Relaxed crystal structures

CsCaCo4P4 (P4/mmm), relaxed in r2SCAN:
{"group": "P4/mmm", "cell": {"a": 3.759, "c": 12.471}, "sites": [["Cs", "1a", 0, 0, 0], ["Ca", "1d", 0.5, 0.5, 0.5], ["Co", "4i", 0, 0.5, 0.2871], ["P", "2g", 0, 0, 0.3748], ["P", "2h", 0.5, 0.5, 0.1968]]}

CsCo2Se2 (I4/mmm), relaxed in r2SCAN:
{"group": "I4/mmm", "cell": {"a": 3.894, "c": 15.403}, "sites": [["Cs", "2a", 0, 0, 0], ["Co", "4d", 0, 0.5, 0.25], ["Se", "4e", 0, 0, 0.3464]]}

Cs2CoO3 (Cmcm), relaxed in r2SCAN:
{"group": "Cmcm", "cell": {"a": 13.017, "b": 6.859, "c": 6}, "sites": [["Cs", "8g", 0.1518, 0.2829, 0.25], ["Co", "4c", 0, 0.8455, 0.25], ["O", "4a", 0, 0, 0], ["O", "8g", 0.1143, 0.7115, 0.25]]}

CsCo2H4 (F-43m), relaxed in r2SCAN:
{"group": "F-43m", "cell": {"a": 7.716}, "sites": [["Cs", "4b", 0.5, 0.5, 0.5], ["Co", "4a", 0, 0, 0], ["Co", "4c", 0.25, 0.25, 0.25], ["H", "16e", 0.1249, 0.1249, 0.1249]]}

CsLaCo2O6 (Fm-3m), relaxed in r2SCAN:
{"group": "Fm-3m", "cell": {"a": 7.791}, "sites": [["Cs", "4a", 0, 0, 0], ["La", "4b", 0.5, 0.5, 0.5], ["Co", "8c", 0.25, 0.25, 0.25], ["O", "24d", 0, 0.25, 0.25]]}

CsCo2O6 (Fd-3m), relaxed in r2SCAN:
{"group": "Fd-3m", "origin": 2, "cell": {"a": 9.606}, "sites": [["Cs", "8b", 0.375, 0.375, 0.375], ["Co", "16c", 0, 0, 0], ["O", "48f", 0.3177, 0.125, 0.125]]}

CsCo2S2 (I4/mmm), relaxed in r2SCAN:
{"group": "I4/mmm", "cell": {"a": 3.752, "c": 14.776}, "sites": [["Cs", "2a", 0, 0, 0], ["Co", "4d", 0, 0.5, 0.25], ["S", "4e", 0, 0, 0.3442]]}

CsCo5S4 (C2/m), relaxed in r2SCAN:
{"group": "C2/m", "cell": {"a": 15.707, "b": 3.705, "c": 12.162, "beta": 101.01}, "sites": [["Cs", "4i", 0.0594, 0, 0.1678], ["S", "4i", 0.1507, 0, 0.458], ["S", "4i", 0.246, 0, 0.7459], ["S", "4i", 0.3596, 0, 0.0437], ["S", "4i", 0.4547, 0, 0.3548], ["Co", "4i", 0.2785, 0, 0.5725], ["Co", "4i", 0.5775, 0, 0.4767], ["Co", "4i", 0.6678, 0, 0.7787], ["Co", "4i", 0.7766, 0, 0.0717], ["Co", "4i", 0.8806, 0, 0.3723]]}

CsBaCo2O6 (P4/nmm), relaxed in r2SCAN:
{"group": "P4/nmm", "origin": 2, "cell": {"a": 5.484, "c": 8.644}, "sites": [["Cs", "2c", 0.25, 0.25, 0.2483], ["Ba", "2c", 0.25, 0.25, 0.7588], ["Co", "2a", 0.75, 0.25, 0], ["Co", "2b", 0.75, 0.25, 0.5], ["O", "4d", 0, 0, 0], ["O", "4e", 0, 0, 0.5], ["O", "4f", 0.75, 0.25, 0.2065]]}

CsCaCo2O6 (Fm-3m), relaxed in r2SCAN:
{"group": "Fm-3m", "cell": {"a": 7.701}, "sites": [["Cs", "4a", 0, 0, 0], ["Ca", "4b", 0.5, 0.5, 0.5], ["Co", "8c", 0.25, 0.25, 0.25], ["O", "24d", 0, 0.25, 0.25]]}

Cs2Co3S4 (Ibam), relaxed in r2SCAN:
{"group": "Ibam", "cell": {"a": 5.679, "b": 11.233, "c": 13.86}, "sites": [["Cs", "8j", 0.2356, 0.1211, 0], ["Co", "4b", 0.5, 0, 0.25], ["Co", "8g", 0, 0.2344, 0.25], ["S", "16k", 0.2233, 0.367, 0.1616]]}
